Relaxed surfaces of AlCoSi6 (R-3)

Miller indices refer to the conventional cell with roughly a = 9.4 Å, c = 4.6 Å. A slab's termination, or an adsorbate's site, needn't be the most stable one. Unless it was free, the lattice is the bulk crystal's, which may come from another functional.

A (02-21) slab (8 Al, 8 Co and 48 Si atoms), relaxed in r2SCAN:
64
Lattice="6.2771 0 0 1.601 12.4516 0 0 0 26.3379" pbc="T T F"
Al 0.112 0.554 7.273
Si 4.063 1.455 7.67
Si 1.99 2.716 7.754
Si 2.745 9.07 7.762
Si 4.657 7.808 7.852
Si 6.137 4.314 8.586
Si 4.148 5.632 8.593
Si 4.945 11.893 8.643
Co 2.014 4.853 8.717
Si 6.903 10.556 8.672
Co 2.734 11.246 8.693
Si 1.988 7.149 9.086
Si 1.295 1.005 9.395
Si 5.425 2.204 9.515
Si 6.247 8.406 9.487
Al 3.964 9.654 9.904
Al 3.148 3.363 9.97
Si 0.946 4.94 10.725
Si 5.142 6.193 10.785
Si 1.785 11.226 10.783
Si 5.954 12.41 10.845
Si 2.867 7.697 11.333
Si 2.106 1.499 11.557
Co 5.112 8.462 11.606
Co 4.33 2.214 11.656
Si 7.354 9.229 11.904
Si 6.547 3.006 11.962
Si 4.258 4.487 12.252
Si 5.084 10.711 12.281
Si 2.219 5.731 12.568
Si 3.068 11.947 12.681
Al 5.501 0.896 13.182
Al 6.253 7.15 13.156
Si 4.01 8.551 13.657
Si 3.257 2.315 13.77
Si 1.218 3.558 14.085
Si 1.994 9.786 14.057
Si 5.206 5.04 14.376
Si 6 11.268 14.434
Co 1.146 5.832 14.682
Co 1.966 12.036 14.732
Si 3.371 6.547 14.781
Si 2.609 0.349 15.005
Si 1.124 8.087 15.493
Si 0.335 1.853 15.552
Si 4.53 3.106 15.613
Si 5.293 9.272 15.555
Al 2.329 4.683 16.368
Al 3.113 10.843 16.434
Si 6.329 5.841 16.823
Si 4.182 7.041 16.943
Si 7.107 12.092 16.851
Si 3.489 0.896 17.252
Co 3.463 3.192 17.621
Co 4.343 9.252 17.645
Si 1.329 2.414 17.745
Si 2.133 8.605 17.695
Si 6.452 9.941 17.665
Si 5.617 3.731 17.751
Si 0.82 0.238 18.485
Si 3.487 5.33 18.584
Si 4.333 11.428 18.575
Si 1.414 6.591 18.668
Al 5.364 7.491 19.065

A (02-21) slab (4 Al, 4 Co and 24 Si atoms), relaxed in r2SCAN with the first 13 atoms held:
32
Lattice="6.2771 0 0 -0.8005 6.2258 0 0 0 25.7456" pbc="T T F"
Si 5.357 2.774 10.821
Co 4.308 4.897 11.037
Si 4.059 0.794 11.253
Si 2.068 4.571 11.767
Si 1.131 2.382 11.984
Al 0 0 12.577
Si 4.345 3.844 13.169
Si 3.409 1.655 13.387
Si 1.418 5.431 13.9
Co 1.169 1.329 14.116
Si 0.12 3.452 14.332
Si 5.206 1.003 14.846
Si 3.469 5.04 15.064
Si 4.013 2.452 7.242
Si 5.05 4.521 7.263
Si 2.828 0.227 7.961
Si 0.959 4.305 8.033
Co 1.938 2.263 8.157
Si 5.989 1.958 8.561
Si 4.195 5.993 8.884
Al 3.265 3.606 9.405
Si 2.003 1.197 10.124
Si 0.275 5.212 10.253
Al 2.16 2.683 15.835
Si 1.224 0.242 16.246
Si -0.502 4.191 16.439
Si 4.5 1.933 17.108
Co 3.554 4.044 17.137
Si 2.609 6.053 17.161
Si 0.322 1.492 18.092
Si 1.296 3.714 18.078
Al 5.261 5.266 18.59

A (10-11) slab (6 Al, 6 Co and 36 Si atoms), relaxed in r2SCAN:
48
Lattice="5.6625 0 0 -1.2959 10.4493 0 0 0 26.2236" pbc="T T F"
Si 5.299 2.788 7.338
Al 1.448 1.151 7.535
Si 2.816 7.661 7.824
Si 2.176 10.066 8.193
Si -0.148 4.974 8.354
Si 3.321 2.469 8.554
Si -0.494 7.558 8.626
Co 5.135 0.974 9.125
Co 1.507 6.262 9.121
Si 3.315 4.799 9.261
Si -0.063 9.797 9.315
Si 1.154 2.269 9.957
Si 3.24 7.488 10.182
Si 0.96 4.547 10.581
Si 3.167 9.802 10.659
Al 4.297 1.995 11.006
Al 0.678 7.265 11.004
Si 4.348 4.59 11.459
Si 0.936 9.809 11.573
Si 1.921 1.662 12.171
Si 4.146 6.847 12.312
Si 1.903 4.385 12.787
Si 4.107 9.599 12.842
Co 3.696 2.924 13.079
Co 0.262 8.139 13.145
Si -0.149 1.464 13.382
Si 2.055 6.678 13.436
Si -0.188 4.216 13.912
Si 2.037 9.4 14.053
Si 3.022 1.253 14.65
Si -0.39 6.473 14.765
Al 3.28 3.798 15.219
Al -0.339 9.068 15.217
Si 0.791 1.261 15.564
Si 2.998 6.516 15.642
Si 0.718 3.575 16.042
Si 2.804 8.794 16.266
Si 4.021 1.266 16.909
Si 0.643 6.264 16.963
Co 2.451 4.801 17.103
Co -1.177 10.089 17.099
Si 4.452 3.505 17.597
Si 0.637 8.594 17.67
Si 4.106 6.088 17.87
Si 1.782 0.997 18.031
Si 1.142 3.402 18.399
Al 2.51 9.912 18.689
Si 4.322 8.274 18.886

A (12-32) slab (6 Al, 6 Co and 36 Si atoms), relaxed in r2SCAN:
48
Lattice="6.2771 0 0 -2.338 10.2664 0 0 0 23.6321" pbc="T T F"
Al 1.304 6.618 6.991
Si -0.89 8.026 6.987
Si 0.357 10.199 6.969
Si 2.962 8.706 7.075
Si 4.817 3.024 7.219
Co 4.916 0.71 7.294
Si 2.925 4.581 7.256
Si 0.828 1.39 7.355
Si 1.691 3.184 8.757
Si -0.336 4.433 8.815
Al 3.598 1.404 8.964
Si 3.799 5.964 8.994
Co -0.258 6.794 9.045
Si -0.516 9.157 9.084
Si 6.005 0.047 9.17
Si 1.996 7.544 9.196
Si 4.96 3.248 10.742
Si 0.511 1.677 10.822
Si 2.765 4.783 10.844
Co 2.725 2.424 10.857
Al -1.505 7.486 10.924
Si 2.505 9.112 10.875
Si 2.762 0.061 10.985
Si 0.725 6.04 11.053
Si 5.916 0.448 12.647
Si -0.662 4.734 12.579
Al 1.568 3.288 12.708
Si 3.836 1.663 12.757
Si 3.575 5.992 12.788
Co 3.615 8.351 12.776
Si -0.447 9.097 12.81
Si 1.38 7.527 12.89
Si 4.344 3.23 14.436
Si 2.673 0.461 14.462
Si 0.579 1.618 14.548
Co 0.321 3.981 14.587
Si 2.541 4.811 14.638
Al 2.743 9.371 14.668
Si 0.4 6.341 14.817
Si -1.627 7.591 14.875
Si -0.765 9.384 16.277
Co 1.425 10.064 16.338
Si 3.416 6.193 16.376
Si 1.523 7.751 16.413
Si 3.379 2.068 16.557
Si 0.953 2.749 16.645
Al 5.037 4.156 16.641
Si 5.983 0.576 16.663
